Relaxed structures from a DFT study of Ar on Ru's site in Ru (P63/mmc)

They can include metastable forms and reference structures, such as a clean host or a free molecule. Learned potentials proposed many of the starting structures, and made any amorphous part.

A periodic cell (ArRu215), relaxed in r2SCAN:
216
Lattice="12.1703 -7.0265 0 0 -14.0531 0 0 0 -17.0541" pbc="T T T"
Ru 8.109 -17.173 -15.988
Ru 10.773 -17.092 -15.988
Ru 4.061 -14.836 -15.988
Ru 6.765 -14.833 -15.988
Ru 9.478 -14.84 -15.988
Ar 0 -12.492 -15.988
Ru 2.8 -12.494 -15.988
Ru 5.398 -12.499 -15.988
Ru 8.114 -12.492 -15.988
Ru 10.815 -12.489 -15.988
Ru 6.76 -10.153 -15.988
Ru 1.398 -10.066 -15.988
Ru 4.062 -10.147 -15.988
Ru 9.465 -10.136 -15.988
Ru 10.768 -7.888 -15.988
Ru 0 -7.803 -15.988
Ru 2.692 -7.814 -15.988
Ru 5.405 -7.806 -15.988
Ru 8.11 -7.809 -15.988
Ru 1.355 -5.462 -15.988
Ru 4.057 -5.465 -15.988
Ru 6.773 -5.472 -15.988
Ru 9.371 -5.468 -15.988
Ru 0 -3.129 -15.988
Ru 2.705 -3.109 -15.988
Ru 5.41 -3.127 -15.988
Ru 1.402 -0.862 -15.988
Ru 9.481 -17.965 -13.862
Ru 5.415 -15.618 -13.855
Ru 8.114 -15.615 -13.85
Ru 6.768 -13.273 -13.857
Ru 9.463 -13.266 -13.857
Ru 2.689 -10.939 -13.862
Ru 5.408 -10.93 -13.85
Ru 8.11 -10.935 -13.857
Ru 10.819 -10.93 -13.85
Ru 4.057 -8.589 -13.85
Ru 6.756 -8.591 -13.855
Ru 0 -6.239 -13.855
Ru 2.707 -6.24 -13.857
Ru 5.403 -6.247 -13.857
Ru 1.352 -3.903 -13.85
Ru 4.061 -3.909 -13.857
Ru 6.762 -3.903 -13.85
Ru 0 -1.544 -13.862
Ru 10.815 -15.603 -13.841
Ru 1.39 -13.294 -13.778
Ru 4.068 -13.275 -13.841
Ru 0 -10.886 -13.778
Ru 1.355 -8.577 -13.841
Ru 9.458 -8.596 -13.841
Ru 10.78 -6.268 -13.778
Ru 8.102 -6.249 -13.841
Ru 2.713 -1.57 -13.841
Ru 8.114 -17.176 -11.724
Ru 10.811 -17.168 -11.709
Ru 4.062 -14.837 -11.72
Ru 6.762 -14.833 -11.723
Ru 9.463 -14.829 -11.72
Ru 0 -12.492 -11.724
Ru 2.715 -12.489 -11.709
Ru 5.415 -12.492 -11.72
Ru 8.114 -12.492 -11.722
Ru 10.818 -12.491 -11.723
Ru 9.463 -10.155 -11.72
Ru 1.36 -10.142 -11.709
Ru 4.056 -10.15 -11.724
Ru 6.761 -10.15 -11.723
Ru 0 -7.801 -11.72
Ru 2.707 -7.802 -11.72
Ru 5.409 -7.807 -11.723
Ru 8.109 -7.81 -11.72
Ru 10.815 -7.817 -11.709
Ru 1.353 -5.465 -11.723
Ru 4.057 -5.465 -11.722
Ru 6.755 -5.465 -11.72
Ru 9.456 -5.462 -11.709
Ru 0 -3.122 -11.724
Ru 2.707 -3.128 -11.72
Ru 5.409 -3.123 -11.723
Ru 1.355 -0.791 -11.709
Ru 9.465 -17.956 -9.596
Ru 5.411 -15.615 -9.59
Ru 8.113 -15.615 -9.593
Ru 10.816 -15.611 -9.588
Ru 1.354 -13.274 -9.591
Ru 4.061 -13.273 -9.588
Ru 6.763 -13.274 -9.59
Ru 9.466 -13.271 -9.59
Ru 0 -10.928 -9.591
Ru 2.705 -10.93 -9.596
Ru 5.409 -10.93 -9.593
Ru 8.112 -10.931 -9.59
Ru 10.818 -10.93 -9.593
Ru 1.354 -8.584 -9.588
Ru 4.057 -8.588 -9.593
Ru 6.76 -8.589 -9.59
Ru 9.463 -8.591 -9.588
Ru 0 -6.244 -9.59
Ru 2.704 -6.244 -9.59
Ru 5.408 -6.247 -9.59
Ru 8.109 -6.246 -9.588
Ru 10.816 -6.247 -9.591
Ru 1.352 -3.904 -9.593
Ru 4.059 -3.904 -9.59
Ru 6.761 -3.903 -9.593
Ru 0 -1.562 -9.596
Ru 2.707 -1.565 -9.588
Ru 8.115 -17.177 -7.461
Ru 10.818 -17.175 -7.461
Ru 4.059 -14.835 -7.461
Ru 6.762 -14.835 -7.461
Ru 9.466 -14.834 -7.461
Ru 0 -12.492 -7.461
Ru 2.705 -12.492 -7.461
Ru 5.409 -12.492 -7.461
Ru 8.114 -12.492 -7.461
Ru 10.819 -12.49 -7.461
Ru 4.055 -10.15 -7.461
Ru 1.352 -10.149 -7.461
Ru 6.759 -10.149 -7.461
Ru 9.466 -10.15 -7.461
Ru 0 -7.805 -7.461
Ru 2.705 -7.807 -7.461
Ru 5.408 -7.809 -7.461
Ru 8.112 -7.808 -7.461
Ru 10.817 -7.807 -7.461
Ru 1.351 -5.463 -7.461
Ru 4.057 -5.465 -7.461
Ru 6.761 -5.465 -7.461
Ru 9.465 -5.466 -7.461
Ru 0 -3.121 -7.461
Ru 2.705 -3.123 -7.461
Ru 5.411 -3.123 -7.461
Ru 1.353 -0.781 -7.461
Ru 9.465 -17.956 -5.326
Ru 5.411 -15.615 -5.332
Ru 8.113 -15.615 -5.33
Ru 10.816 -15.611 -5.334
Ru 1.354 -13.274 -5.331
Ru 4.061 -13.273 -5.334
Ru 6.763 -13.274 -5.332
Ru 9.466 -13.271 -5.332
Ru 0 -10.928 -5.331
Ru 2.705 -10.93 -5.326
Ru 5.409 -10.93 -5.33
Ru 8.112 -10.931 -5.332
Ru 10.818 -10.93 -5.33
Ru 1.354 -8.584 -5.334
Ru 4.057 -8.588 -5.33
Ru 6.76 -8.589 -5.332
Ru 9.463 -8.591 -5.334
Ru 0 -6.244 -5.332
Ru 2.704 -6.244 -5.332
Ru 5.408 -6.247 -5.332
Ru 8.109 -6.246 -5.334
Ru 10.816 -6.247 -5.331
Ru 1.352 -3.904 -5.33
Ru 4.059 -3.904 -5.332
Ru 6.761 -3.903 -5.33
Ru 0 -1.562 -5.326
Ru 2.707 -1.565 -5.334
Ru 8.114 -17.176 -3.198
Ru 10.811 -17.168 -3.213
Ru 4.062 -14.837 -3.202
Ru 6.762 -14.833 -3.2
Ru 9.463 -14.829 -3.202
Ru 0 -12.492 -3.199
Ru 2.715 -12.489 -3.213
Ru 5.415 -12.492 -3.202
Ru 8.114 -12.492 -3.2
Ru 10.818 -12.491 -3.2
Ru 9.463 -10.155 -3.202
Ru 1.36 -10.142 -3.213
Ru 4.056 -10.15 -3.198
Ru 6.761 -10.15 -3.2
Ru 0 -7.801 -3.202
Ru 2.707 -7.802 -3.202
Ru 5.409 -7.807 -3.2
Ru 8.109 -7.81 -3.202
Ru 10.815 -7.817 -3.213
Ru 1.353 -5.465 -3.2
Ru 4.057 -5.465 -3.2
Ru 6.755 -5.465 -3.202
Ru 9.456 -5.462 -3.213
Ru 0 -3.122 -3.198
Ru 2.707 -3.128 -3.202
Ru 5.409 -3.123 -3.2
Ru 1.355 -0.791 -3.213
Ru 9.481 -17.965 -1.06
Ru 5.415 -15.618 -1.068
Ru 8.114 -15.615 -1.072
Ru 10.815 -15.603 -1.081
Ru 1.39 -13.294 -1.144
Ru 4.068 -13.275 -1.081
Ru 6.768 -13.273 -1.066
Ru 9.463 -13.266 -1.066
Ru 0 -10.886 -1.144
Ru 2.689 -10.939 -1.06
Ru 5.408 -10.93 -1.072
Ru 8.11 -10.935 -1.066
Ru 10.819 -10.93 -1.072
Ru 1.355 -8.577 -1.081
Ru 4.057 -8.589 -1.072
Ru 6.756 -8.591 -1.068
Ru 9.458 -8.596 -1.081
Ru 10.78 -6.268 -1.144
Ru 0 -6.239 -1.068
Ru 2.707 -6.24 -1.066
Ru 5.403 -6.247 -1.066
Ru 8.102 -6.249 -1.081
Ru 1.352 -3.903 -1.072
Ru 4.061 -3.909 -1.066
Ru 6.762 -3.903 -1.072
Ru 2.713 -1.57 -1.081
Ru 0 -1.544 -1.06
